Relaxed structures: Pbcm CaNb2O4(010) on Cmcm Ta3N5(001)

2 cells of CaNb2O4(010) on 3 of Ta3N5(001), with [10-1] along [310]; the film is strained by +1.4% and −0.3% in the plane and −0.2% along its normal. The learned potential PET-MAD placed the film on the substrate, for up to three pairs of terminations. DFT then relaxed up to 6 Å on each side of the interface, with the rest of the substrate held and the rest of the film rigid, and the same atoms of each slab alone.

The interface (16 Ca, 75 N, 32 Nb, 64 O and 45 Ta atoms), relaxed in r2SCAN+rVV10:
232
Lattice="5.811 5.1202 0 -5.811 5.1202 0 0 0 61.44" pbc="T T F"
N -1.94 2.02 6.506
N 1.934 2.02 6.506
N -0.003 7.14 6.506
Ta -0.003 1.461 6.772
Ta -1.94 6.581 6.772
Ta 1.934 6.581 6.772
N -1.939 4.817 7.229
N 1.935 4.817 7.229
N -0.002 9.937 7.229
Ta -1.938 3.241 8.332
Ta 1.936 3.241 8.332
Ta -0.001 8.361 8.332
N -0.001 2.507 8.441
N -1.938 7.627 8.441
N 1.936 7.627 8.441
N -1.935 4.658 9.839
N 1.939 4.658 9.839
N 0.002 9.778 9.839
N -1.938 1.987 10.243
N 1.937 1.987 10.243
N -0.001 7.107 10.243
Ta 0.002 1.381 10.441
Ta -1.935 6.501 10.441
Ta 1.939 6.501 10.441
Ta -1.937 3.752 11.653
Ta 1.937 3.752 11.653
Ta 0 8.872 11.653
N 0 3.158 11.793
N -1.937 8.278 11.793
N 1.937 8.278 11.793
N 0 0.482 12.261
N -1.937 5.602 12.261
N 1.937 5.602 12.261
Ta 0 2.016 13.605
N -1.937 2.694 13.605
N 1.937 2.694 13.605
Ta -1.937 7.136 13.605
Ta 1.937 7.136 13.605
N 0 7.814 13.605
N 0 0.482 14.949
N -1.937 5.602 14.949
N 1.937 5.602 14.949
N 0 3.158 15.416
N -1.937 8.278 15.416
N 1.937 8.278 15.416
Ta -1.937 3.752 15.556
Ta 1.937 3.752 15.556
Ta 0 8.872 15.556
Ta 0 1.369 16.789
Ta -1.937 6.489 16.789
Ta 1.937 6.489 16.789
N -1.937 1.963 16.929
N 1.937 1.963 16.929
N 0 7.083 16.929
N -1.937 4.639 17.397
N 1.937 4.639 17.397
N 0 9.759 17.397
N 0 2.426 18.741
Ta -1.937 3.104 18.741
Ta 1.937 3.104 18.741
N -1.937 7.547 18.741
N 1.937 7.547 18.741
Ta 0 8.224 18.741
N -1.937 4.639 20.084
N 1.937 4.639 20.084
N 0 9.759 20.084
N -1.937 1.963 20.552
N 1.937 1.963 20.552
N 0 7.083 20.552
Ta 0 1.369 20.692
Ta -1.937 6.489 20.692
Ta 1.937 6.489 20.692
Ta -1.937 3.752 21.925
Ta 1.937 3.752 21.925
Ta 0 8.872 21.925
N 0 3.158 22.065
N -1.937 8.278 22.065
N 1.937 8.278 22.065
N 0 0.482 22.533
N -1.937 5.602 22.533
N 1.937 5.602 22.533
Ta 0 2.016 23.877
N -1.937 2.694 23.877
N 1.937 2.694 23.877
Ta -1.937 7.136 23.877
Ta 1.937 7.136 23.877
N 0 7.814 23.877
N 0 0.482 25.221
N -1.937 5.602 25.221
N 1.937 5.602 25.221
N 0 3.158 25.688
N -1.937 8.278 25.688
N 1.937 8.278 25.688
Ta -1.937 3.752 25.828
Ta 1.937 3.752 25.828
Ta 0 8.872 25.828
Ta -1.932 6.507 27.028
Ta -0.001 1.353 27.055
Ta 1.938 6.474 27.052
N -1.934 1.983 27.227
N 1.94 1.956 27.229
N 0.001 7.081 27.231
N 1.942 4.63 27.645
N -1.929 4.673 27.645
N -0.011 9.753 27.65
N -0.03 2.482 29.045
Ta -1.934 3.185 29.004
N 1.974 7.601 29.024
Ta 1.914 3.075 29.067
N -1.93 7.571 29.112
Ta 0.032 8.209 29.081
N 1.963 4.66 30.265
N -1.953 4.933 30.308
N 0.021 9.788 30.294
N 1.831 1.866 30.797
N -1.933 2.127 30.803
Ta 2.049 6.382 30.839
N 0.122 6.972 30.784
Ta -0.09 1.265 30.893
Ta -1.942 6.699 30.937
Ca -3.76 4.205 31.533
Ca -0.075 4.299 31.452
O -0.528 0.776 32.911
O 2.212 5.905 32.896
O -2.072 8.248 32.995
O 0.783 3.232 33.144
O -0.701 5.787 33.09
O -2.118 3.352 33.18
O -3.492 5.753 33.178
O 0.902 8.391 33.173
Nb 2.288 4.114 34.293
Nb 3.735 6.69 34.294
Nb -0.632 9.219 34.263
Nb 0.831 1.553 34.379
Nb -0.639 4.112 34.424
Nb -2.074 6.671 34.409
Nb 0.813 6.679 34.352
Nb -3.527 4.128 34.521
O -0.66 0.653 35.559
O 3.741 3.308 35.646
O 2.302 5.824 35.572
O 0.839 3.278 35.712
O -0.601 5.819 35.673
O -3.549 5.853 35.728
O 0.771 8.377 35.734
O -2.044 3.231 35.771
Ca 2.283 2.322 37.286
Ca 2.283 7.442 37.286
Ca -0.623 4.297 37.375
Ca -0.623 9.418 37.375
O -0.622 0.787 38.988
O -2.094 3.349 38.966
O 0.862 3.343 38.962
O 3.717 3.349 38.966
O -3.51 5.93 39.029
O -0.622 5.907 38.988
O 2.301 5.93 39.029
O 0.862 8.463 38.962
Nb -0.612 2.483 40.25
Nb -0.612 7.604 40.25
Nb 2.293 2.484 40.339
Nb -4.974 5.068 40.291
Nb -2.068 5.067 40.298
Nb 0.837 5.068 40.291
Nb 3.743 5.067 40.298
Nb 2.293 7.604 40.339
O -0.606 0.81 41.559
O -2.045 3.339 41.626
O 0.812 3.348 41.622
O 3.767 3.339 41.626
O -3.527 5.905 41.6
O -0.605 5.931 41.559
O 2.284 5.905 41.6
O 0.812 8.468 41.622
Ca -3.527 4.296 43.213
Ca 2.284 4.296 43.213
Ca -0.621 2.32 43.303
Ca -0.621 7.441 43.303
O -0.622 0.711 44.916
O -2.104 3.275 44.89
O 0.853 3.272 44.893
O 3.707 3.275 44.89
O -0.622 5.831 44.916
O 0.853 8.392 44.893
O -3.543 5.807 44.958
O 2.268 5.807 44.958
Nb 0.825 1.551 46.224
Nb -0.631 4.133 46.176
Nb -2.081 6.67 46.218
Nb 0.825 6.671 46.224
Nb 3.73 6.67 46.218
Nb -0.631 9.253 46.176
Nb -3.536 4.132 46.267
Nb 2.275 4.132 46.267
O -0.635 0.687 47.485
O -3.528 5.832 47.528
O -0.635 5.807 47.485
O 2.284 5.832 47.528
O -2.053 3.269 47.551
O 0.802 3.278 47.554
O -2.053 8.389 47.551
O 0.802 8.398 47.554
Ca 2.283 2.322 49.141
Ca 2.283 7.442 49.141
Ca -0.623 4.297 49.231
Ca -0.623 9.418 49.231
O -0.619 0.756 50.844
O -2.112 3.355 50.803
O 0.873 3.356 50.803
O 3.699 3.355 50.803
O -0.619 5.877 50.844
O 0.872 8.476 50.803
O -3.527 5.934 50.896
O 2.284 5.934 50.896
Nb -0.621 2.479 52.039
Nb -0.621 7.599 52.039
Nb 2.284 2.487 52.201
Nb -4.964 5.066 52.169
Nb -2.088 5.066 52.167
Nb 0.847 5.066 52.169
Nb 3.723 5.066 52.167
Nb 2.284 7.607 52.201
O -0.619 0.827 53.42
O -2.015 3.329 53.411
O 0.775 3.326 53.414
O -3.525 5.924 53.425
O -0.619 5.947 53.42
O 2.286 5.924 53.425
O -2.015 8.449 53.411
O 0.775 8.446 53.414
Ca -0.623 2.458 54.914
Ca -0.623 7.579 54.914

The strained slab of Pbcm CaNb2O4(010) alone (16 Ca, 32 Nb and 64 O atoms), relaxed in r2SCAN+rVV10:
112
Lattice="5.811 5.1202 0 -5.811 5.1202 0 0 0 38.4" pbc="T T F"
Ca -3.566 4.219 7.58
Ca 0.895 4.953 7.642
O -0.591 5.844 9.024
O -0.604 0.749 9.091
O -2.136 3.345 9.084
O 0.849 3.324 9.067
O 3.714 3.308 9.125
O -3.522 5.808 9.086
O 2.268 5.863 9.061
O 0.905 8.444 9.089
Nb 0.818 1.594 10.327
Nb -0.629 4.153 10.33
Nb -2.057 6.722 10.317
Nb 3.754 6.71 10.322
Nb -0.626 9.289 10.292
Nb 2.306 4.168 10.383
Nb 0.832 6.724 10.36
Nb -3.521 4.181 10.461
O -0.62 0.716 11.6
O -0.624 5.838 11.607
O -3.516 5.911 11.645
O 2.296 5.881 11.637
O -2.037 3.295 11.707
O 0.817 3.311 11.677
O -2.041 8.43 11.674
O 0.794 8.433 11.704
Ca 2.293 2.36 13.263
Ca 2.293 7.48 13.263
Ca -0.613 4.335 13.353
Ca -0.613 9.455 13.353
O -2.084 3.386 14.944
O 0.872 3.38 14.94
O 3.727 3.386 14.944
O 0.872 8.501 14.94
O -0.612 0.825 14.965
O -0.612 5.945 14.965
O -3.5 5.968 15.006
O 2.311 5.968 15.006
Nb -0.602 2.521 16.227
Nb -0.602 7.641 16.227
Nb 2.303 2.521 16.316
Nb -4.964 5.105 16.268
Nb -2.058 5.104 16.275
Nb 0.847 5.105 16.268
Nb 3.753 5.104 16.275
Nb 2.303 7.642 16.316
O -0.596 0.848 17.537
O -0.596 5.968 17.537
O -2.034 3.377 17.603
O 0.822 3.385 17.6
O 3.777 3.377 17.603
O -3.517 5.943 17.577
O 2.294 5.943 17.577
O 0.822 8.506 17.6
Ca -3.517 4.333 19.19
Ca 2.294 4.333 19.19
Ca -0.611 2.358 19.28
Ca -0.611 7.478 19.28
O -0.612 0.748 20.893
O -2.094 3.313 20.868
O 0.863 3.31 20.87
O 3.717 3.313 20.868
O -3.533 5.845 20.936
O 2.278 5.845 20.936
O -0.611 5.868 20.893
O 0.863 8.43 20.87
Nb 0.835 1.589 22.202
Nb -3.526 4.17 22.244
Nb -0.621 4.171 22.154
Nb 2.285 4.17 22.244
Nb -2.071 6.708 22.195
Nb 0.835 6.709 22.202
Nb 3.74 6.708 22.195
Nb -0.621 9.291 22.154
O -0.625 0.725 23.463
O -2.043 3.307 23.529
O 0.812 3.315 23.532
O -0.625 5.845 23.463
O -3.518 5.87 23.505
O 2.293 5.87 23.505
O -2.043 8.427 23.529
O 0.812 8.435 23.532
Ca 2.293 2.36 25.119
Ca 2.293 7.48 25.119
Ca -0.613 4.335 25.208
Ca -0.613 9.455 25.208
O -0.609 0.794 26.821
O -2.103 3.393 26.78
O 0.882 3.393 26.78
O 3.709 3.393 26.78
O -0.609 5.914 26.821
O 0.883 8.513 26.78
O -3.517 5.971 26.874
O 2.294 5.971 26.874
Nb -0.611 2.517 28.017
Nb -0.611 7.637 28.017
Nb -4.954 5.104 28.146
Nb -2.078 5.104 28.145
Nb 0.857 5.104 28.146
Nb 3.733 5.104 28.145
Nb 2.294 2.524 28.179
Nb 2.294 7.644 28.179
O -0.609 0.865 29.397
O -2.005 3.366 29.388
O 0.785 3.363 29.392
O 3.806 3.366 29.388
O -3.515 5.962 29.402
O -0.609 5.985 29.397
O 2.296 5.962 29.402
O 0.785 8.483 29.392
Ca -0.613 2.496 30.892
Ca -0.613 7.616 30.892

The interface (16 Ca, 75 N, 32 Nb, 64 O and 45 Ta atoms), relaxed in r2SCAN+rVV10:
232
Lattice="5.811 5.1202 0 -5.811 5.1202 0 0 0 64" pbc="T T F"
N -1.94 2.02 7.666
N 1.934 2.02 7.666
N -0.003 7.14 7.666
Ta -0.003 1.461 7.932
Ta -1.94 6.581 7.932
Ta 1.934 6.581 7.932
N -1.939 4.817 8.389
N 1.935 4.817 8.389
N -0.002 9.937 8.389
Ta -1.938 3.241 9.492
Ta 1.936 3.241 9.492
Ta -0.001 8.361 9.492
N -0.001 2.507 9.601
N -1.938 7.627 9.601
N 1.936 7.627 9.601
N -1.935 4.658 10.999
N 1.939 4.658 10.999
N 0.002 9.778 10.999
N -1.938 1.987 11.403
N 1.937 1.987 11.403
N -0.001 7.107 11.403
Ta 0.002 1.381 11.601
Ta -1.935 6.501 11.601
Ta 1.939 6.501 11.601
Ta -1.937 3.752 12.813
Ta 1.937 3.752 12.813
Ta 0 8.872 12.813
N 0 3.158 12.953
N -1.937 8.278 12.953
N 1.937 8.278 12.953
N 0 0.482 13.421
N -1.937 5.602 13.421
N 1.937 5.602 13.421
Ta 0 2.016 14.765
N -1.937 2.694 14.765
N 1.937 2.694 14.765
Ta -1.937 7.136 14.765
Ta 1.937 7.136 14.765
N 0 7.814 14.765
N 0 0.482 16.108
N -1.937 5.602 16.108
N 1.937 5.602 16.108
N 0 3.158 16.576
N -1.937 8.278 16.576
N 1.937 8.278 16.576
Ta -1.937 3.752 16.716
Ta 1.937 3.752 16.716
Ta 0 8.872 16.716
Ta 0 1.369 17.949
Ta -1.937 6.489 17.949
Ta 1.937 6.489 17.949
N -1.937 1.963 18.089
N 1.937 1.963 18.089
N 0 7.083 18.089
N -1.937 4.639 18.557
N 1.937 4.639 18.557
N 0 9.759 18.557
N 0 2.426 19.901
Ta -1.937 3.104 19.901
Ta 1.937 3.104 19.901
N -1.937 7.547 19.901
N 1.937 7.547 19.901
Ta 0 8.224 19.901
N -1.937 4.639 21.245
N 1.937 4.639 21.245
N 0 9.759 21.245
N -1.937 1.963 21.712
N 1.937 1.963 21.712
N 0 7.083 21.712
Ta 0 1.369 21.852
Ta -1.937 6.489 21.852
Ta 1.937 6.489 21.852
Ta -1.937 3.752 23.085
Ta 1.937 3.752 23.085
Ta 0 8.872 23.085
N 0 3.158 23.225
N -1.937 8.278 23.225
N 1.937 8.278 23.225
N 0 0.482 23.693
N -1.937 5.602 23.693
N 1.937 5.602 23.693
Ta 0 2.016 25.037
N -1.937 2.694 25.037
N 1.937 2.694 25.037
Ta -1.937 7.136 25.037
Ta 1.937 7.136 25.037
N 0 7.814 25.037
N 0 0.482 26.381
N -1.937 5.602 26.381
N 1.937 5.602 26.381
N 0 3.158 26.848
N -1.937 8.278 26.848
N 1.937 8.278 26.848
Ta -1.937 3.752 26.988
Ta 1.937 3.752 26.988
Ta 0 8.872 26.988
Ta -0.001 1.369 28.197
Ta -1.969 6.49 28.2
Ta 1.952 6.5 28.211
N -1.939 1.977 28.403
N 1.924 1.98 28.402
N -0.009 7.078 28.393
N -1.965 4.651 28.811
N 1.959 4.662 28.827
N -0.013 9.745 28.782
N -0.012 2.525 30.184
N 1.935 7.534 30.249
N -1.975 7.561 30.234
Ta 0.039 8.199 30.18
Ta -2.01 3.166 30.253
Ta 1.913 3.231 30.265
N 0.082 9.894 31.266
N -2.01 4.794 31.463
N 1.878 4.803 31.557
Ta 0.013 1.372 31.876
N -1.884 2.025 32.003
N 1.857 2.071 32.017
Ta -2.06 6.547 31.969
N -0.028 7.041 32.021
Ta 2.008 6.492 32.224
Ca -0.246 4.207 32.974
Ca -0.404 8.994 33.211
O -0.324 0.778 34.276
O 2.41 5.966 34.299
O 1.065 3.332 34.546
O -1.813 3.374 34.545
O -0.431 5.842 34.532
O -3.221 5.874 34.541
O -1.929 8.332 34.506
O 1.135 8.399 34.531
Nb -0.385 2.455 35.733
Nb -4.726 5.029 35.748
Nb 3.955 5.03 35.684
Nb 2.506 2.431 35.805
Nb -1.838 5.018 35.841
Nb 1.057 5.026 35.784
Nb -0.395 7.553 35.795
Nb 2.535 7.579 35.77
O -0.409 0.765 36.973
O 2.544 5.864 37.012
O -1.822 3.271 37.128
O 1.047 3.294 37.122
O -3.32 5.868 37.095
O -0.369 5.886 37.095
O -1.833 8.447 37.104
O 1.051 8.424 37.113
Ca -3.295 4.258 38.688
Ca 2.516 4.258 38.688
Ca -0.39 2.283 38.777
Ca -0.39 7.403 38.777
O -0.388 0.673 40.39
O -1.861 3.232 40.368
O 1.095 3.237 40.364
O -3.277 5.77 40.431
O -0.388 5.793 40.39
O 2.534 5.77 40.431
O -1.861 8.352 40.368
O 1.095 8.357 40.364
Nb 1.071 1.513 41.693
Nb -3.285 4.096 41.741
Nb -0.378 4.097 41.652
Nb 2.526 4.096 41.741
Nb -1.834 6.634 41.7
Nb 1.071 6.633 41.693
Nb 3.977 6.634 41.7
Nb -0.379 9.217 41.652
O -0.372 0.65 42.961
O -1.811 3.241 43.028
O 1.046 3.232 43.024
O -3.293 5.795 43.002
O -0.372 5.77 42.961
O 2.518 5.795 43.002
O -1.811 8.361 43.028
O 1.046 8.353 43.024
Ca 2.518 2.284 44.615
Ca 2.518 7.405 44.615
Ca -0.387 4.26 44.705
Ca -0.387 9.38 44.705
O -0.388 0.75 46.318
O -1.87 3.305 46.292
O 1.086 3.308 46.295
O -0.388 5.87 46.318
O -1.87 8.425 46.292
O 1.086 8.428 46.295
O -3.31 5.893 46.36
O 2.501 5.893 46.36
Nb -0.397 2.447 47.578
Nb -4.752 5.029 47.626
Nb -1.847 5.03 47.62
Nb 1.059 5.029 47.626
Nb 3.964 5.03 47.62
Nb -0.397 7.567 47.578
Nb 2.509 2.448 47.669
Nb 2.509 7.568 47.669
O -0.402 0.773 48.887
O -3.294 5.868 48.93
O -0.402 5.893 48.887
O 2.517 5.868 48.93
O -1.82 3.311 48.953
O 1.036 3.303 48.956
O -1.82 8.431 48.953
O 1.036 8.423 48.956
Ca -3.295 4.258 50.543
Ca 2.516 4.258 50.543
Ca -0.39 2.283 50.633
Ca -0.39 7.403 50.633
O -0.385 0.643 52.233
O -1.848 3.245 52.215
O 1.074 3.247 52.216
O -0.385 5.763 52.233
O -1.848 8.365 52.215
O 1.074 8.367 52.216
O -3.292 5.776 52.258
O 2.519 5.776 52.258
Nb 1.055 1.506 53.523
Nb -1.83 6.625 53.522
Nb 1.055 6.626 53.523
Nb 3.982 6.625 53.522
Nb -3.293 4.09 53.565
Nb -0.388 4.104 53.554
Nb 2.518 4.09 53.565
Nb -0.388 9.225 53.554
O -0.387 0.68 54.769
O -1.83 3.219 54.837
O 1.057 3.22 54.838
O -0.387 5.801 54.769
O -1.83 8.339 54.837
O 1.057 8.34 54.838
O -3.292 5.771 54.856
O 2.52 5.771 54.856
Ca 2.521 2.358 56.193
Ca 2.521 7.478 56.193

The strained slab of Pbcm CaNb2O4(010) alone (16 Ca, 32 Nb and 64 O atoms), relaxed in r2SCAN+rVV10:
112
Lattice="5.811 5.1202 0 -5.811 5.1202 0 0 0 38.4" pbc="T T F"
Ca -0.47 4.191 7.629
Ca -0.47 9.311 7.629
O -0.47 0.746 9.012
O -1.913 3.343 9.022
O 0.974 3.343 9.022
O -0.47 5.866 9.012
O -1.913 8.463 9.022
O 0.974 8.463 9.022
O -3.375 5.872 9.092
O 2.436 5.872 9.092
Nb 2.436 2.449 10.298
Nb -0.47 2.459 10.29
Nb -4.817 5.042 10.333
Nb -1.934 5.042 10.333
Nb 0.994 5.042 10.333
Nb 3.877 5.042 10.333
Nb -0.47 7.579 10.291
Nb 2.436 7.569 10.298
O -0.47 0.788 11.586
O -1.911 3.306 11.64
O 0.972 3.306 11.64
O -3.375 5.89 11.621
O -0.47 5.908 11.586
O 2.436 5.89 11.621
O -1.911 8.426 11.64
O 0.972 8.426 11.64
Ca -3.374 4.26 13.227
Ca 2.437 4.26 13.227
Ca -0.469 2.285 13.317
Ca -0.469 7.405 13.317
O -0.467 0.675 14.929
O -1.94 3.233 14.908
O 1.016 3.239 14.904
O -0.467 5.795 14.929
O -1.94 8.354 14.908
O 1.016 8.359 14.904
O -3.356 5.772 14.97
O 2.455 5.772 14.97
Nb 0.991 1.514 16.232
Nb -0.458 4.098 16.191
Nb -1.914 6.636 16.239
Nb 0.991 6.635 16.232
Nb 3.897 6.636 16.239
Nb -0.458 9.219 16.191
Nb -3.364 4.098 16.28
Nb 2.447 4.098 16.28
O -0.451 0.651 17.5
O -3.372 5.797 17.541
O -0.451 5.772 17.5
O 2.439 5.797 17.541
O -1.89 3.243 17.567
O 0.966 3.234 17.564
O -1.89 8.363 17.567
O 0.966 8.354 17.564
Ca 2.439 2.286 19.154
Ca -0.466 4.262 19.244
Ca 2.439 7.407 19.154
Ca -0.466 9.382 19.244
O -1.949 3.307 20.832
O 1.007 3.31 20.834
O -1.949 8.427 20.832
O 1.007 8.43 20.834
O -0.467 0.751 20.858
O -3.389 5.895 20.9
O -0.467 5.871 20.858
O 2.422 5.895 20.9
Nb -0.477 2.449 22.118
Nb -0.477 7.569 22.118
Nb 2.43 2.45 22.208
Nb -4.832 5.031 22.166
Nb -1.926 5.032 22.16
Nb 0.979 5.031 22.166
Nb 3.885 5.032 22.16
Nb 2.43 7.57 22.208
O -0.481 0.775 23.427
O -0.481 5.895 23.427
O -1.899 3.313 23.493
O 0.956 3.304 23.496
O -3.373 5.87 23.469
O 2.438 5.87 23.469
O -1.899 8.433 23.493
O 0.957 8.425 23.496
Ca -3.374 4.26 25.083
Ca 2.437 4.26 25.083
Ca -0.469 2.285 25.172
Ca -0.469 7.405 25.172
O -0.465 0.645 26.773
O -1.927 3.247 26.755
O 0.995 3.248 26.756
O -3.372 5.778 26.798
O -0.465 5.765 26.773
O 2.439 5.778 26.798
O -1.927 8.367 26.755
O 0.995 8.369 26.756
Nb 0.976 1.508 28.062
Nb -3.372 4.092 28.104
Nb -0.467 4.106 28.093
Nb 2.439 4.092 28.104
Nb -1.909 6.627 28.061
Nb 0.976 6.628 28.062
Nb 3.902 6.627 28.061
Nb -0.467 9.226 28.093
O -0.466 0.682 29.309
O -0.466 5.802 29.309
O -1.909 3.221 29.377
O 0.977 3.222 29.378
O -3.371 5.773 29.396
O 2.44 5.773 29.396
O -1.909 8.341 29.377
O 0.977 8.342 29.378
Ca 2.442 2.36 30.733
Ca 2.442 7.48 30.733
